Relaxed surfaces of WMnAg2O6 (P-31c)

Miller indices refer to the conventional cell with roughly a = 5.1 Å, c = 11.2 Å. A slab's termination, or an adsorbate's site, needn't be the most stable one. Unless it was free, the lattice is the bulk crystal's, which may come from another functional.

A (0001) slab (8 Ag, 4 Mn, 24 O and 4 W atoms), relaxed in r2SCAN:
40
Lattice="5.1021 0 0 0 8.8363 0 0 0 25.0048" pbc="T T F"
Ag 5.098 2.945 7.716
Ag 2.548 7.362 7.716
O 1.536 0.284 8.646
O 4.081 1.189 8.646
O 2.026 2.94 8.645
O 4.085 4.704 8.645
O 1.529 5.606 8.645
O 4.578 7.359 8.645
Mn 2.547 1.47 9.676
Mn 5.097 5.889 9.675
W 2.546 4.417 9.784
W 5.098 8.835 9.784
O 3.496 0.225 10.796
O 0.992 1.272 10.796
O 3.149 2.917 10.795
O 0.943 4.643 10.794
O 3.542 5.69 10.795
O 0.598 7.334 10.796
Ag 5.099 2.944 12.138
Ag 2.548 7.362 12.137
Ag 2.554 1.474 12.868
Ag 0.003 5.892 12.866
O 4.505 1.502 14.209
O 1.561 3.146 14.21
O 4.159 4.194 14.211
O 1.953 5.919 14.209
O 4.111 7.565 14.209
O 1.607 8.611 14.209
W 0.005 0.001 15.22
W 2.557 4.42 15.221
Mn 0.006 2.948 15.33
Mn 2.556 7.366 15.329
O 0.525 1.477 16.36
O 3.574 3.23 16.36
O 1.017 4.133 16.36
O 3.076 5.896 16.36
O 1.021 7.648 16.359
O 3.566 8.552 16.358
Ag 2.555 1.474 17.289
Ag 0.004 5.891 17.289

A (0001) slab with CO added as an adsorbate (8 Ag, 1 C, 4 Mn, 25 O and 4 W atoms), relaxed in r2SCAN with the first 28 atoms held:
42
Lattice="5.1021 0 0 0 8.8363 0 0 0 25.0048" pbc="T T F"
Ag 5.098 2.945 6.466
Ag 2.548 7.362 6.466
O 1.536 0.284 7.396
O 4.081 1.189 7.396
O 2.026 2.94 7.395
O 4.085 4.704 7.395
O 1.529 5.606 7.395
O 4.578 7.359 7.395
Mn 2.547 1.47 8.426
Mn 5.097 5.889 8.425
W 2.546 4.417 8.534
W 5.098 8.835 8.534
O 3.496 0.225 9.546
O 0.992 1.272 9.546
O 3.149 2.917 9.545
O 0.943 4.643 9.544
O 3.542 5.69 9.545
O 0.598 7.334 9.546
Ag 5.099 2.944 10.888
Ag 2.548 7.362 10.887
Ag 2.554 1.474 11.618
Ag 0.003 5.892 11.616
O 4.505 1.502 12.959
O 1.561 3.146 12.96
O 4.159 4.194 12.961
O 1.953 5.919 12.959
O 4.111 7.565 12.959
O 1.607 8.611 12.959
W 0.002 0.009 13.984
W 2.558 4.412 13.981
Mn 0.01 2.938 14.07
Mn 2.551 7.377 14.066
O 0.618 1.481 15.071
O 3.541 3.15 15.073
O 1.006 4.135 15.107
O 3.077 5.894 15.109
O 1.008 7.646 15.108
O 3.529 8.631 15.073
Ag 0.003 5.89 16.032
Ag 2.544 1.484 16.303
C 2.584 1.45 18.294
O 2.625 1.42 19.425

A (0001) slab (8 Ag, 4 Mn, 24 O and 4 W atoms), relaxed in HSE06+D4 with the first 28 atoms held:
40
Lattice="5.1021 0 0 0 8.8363 0 0 0 25.0048" pbc="T T F"
Ag 5.098 2.945 6.466
Ag 2.548 7.362 6.466
O 1.536 0.284 7.396
O 4.081 1.189 7.396
O 2.026 2.94 7.395
O 4.085 4.704 7.395
O 1.529 5.606 7.395
O 4.578 7.359 7.395
Mn 2.547 1.47 8.426
Mn 5.097 5.889 8.425
W 2.546 4.417 8.534
W 5.098 8.835 8.534
O 3.496 0.225 9.546
O 0.992 1.272 9.546
O 3.149 2.917 9.545
O 0.943 4.643 9.544
O 3.542 5.69 9.545
O 0.598 7.334 9.546
Ag 5.099 2.944 10.888
Ag 2.548 7.362 10.887
Ag 2.554 1.474 11.618
Ag 0.003 5.892 11.616
O 4.505 1.502 12.959
O 1.561 3.146 12.96
O 4.159 4.194 12.961
O 1.953 5.919 12.959
O 4.111 7.565 12.959
O 1.607 8.611 12.959
W 0.005 0.001 13.95
W 2.557 4.42 13.951
Mn 0.006 2.947 14.061
Mn 2.556 7.366 14.06
O 0.519 1.476 15.076
O 3.577 3.236 15.076
O 1.021 4.128 15.077
O 3.071 5.895 15.076
O 1.024 7.654 15.075
O 3.571 8.547 15.075
Ag 2.555 1.475 16.036
Ag 0.005 5.892 16.036

A (0001) slab with CO added as an adsorbate (8 Ag, 1 C, 4 Mn, 25 O and 4 W atoms), relaxed in HSE06+D4 with the first 28 atoms held:
42
Lattice="5.1021 0 0 0 8.8363 0 0 0 25.0048" pbc="T T F"
Ag 5.098 2.945 6.466
Ag 2.548 7.362 6.466
O 1.536 0.284 7.396
O 4.081 1.189 7.396
O 2.026 2.94 7.395
O 4.085 4.704 7.395
O 1.529 5.606 7.395
O 4.578 7.359 7.395
Mn 2.547 1.47 8.426
Mn 5.097 5.889 8.425
W 2.546 4.417 8.534
W 5.098 8.835 8.534
O 3.496 0.225 9.546
O 0.992 1.272 9.546
O 3.149 2.917 9.545
O 0.943 4.643 9.544
O 3.542 5.69 9.545
O 0.598 7.334 9.546
Ag 5.099 2.944 10.888
Ag 2.548 7.362 10.887
Ag 2.554 1.474 11.618
Ag 0.003 5.892 11.616
O 4.505 1.502 12.959
O 1.561 3.146 12.96
O 4.159 4.194 12.961
O 1.953 5.919 12.959
O 4.111 7.565 12.959
O 1.607 8.611 12.959
W 0.002 0.008 13.963
W 2.558 4.413 13.96
Mn 0.01 2.94 14.057
Mn 2.552 7.374 14.052
O 0.597 1.479 15.05
O 3.548 3.17 15.05
O 1.013 4.132 15.079
O 3.075 5.892 15.08
O 1.012 7.652 15.079
O 3.541 8.612 15.05
Ag 0.004 5.89 16.035
Ag 2.546 1.486 16.257
C 2.622 1.424 18.274
O 2.69 1.374 19.396
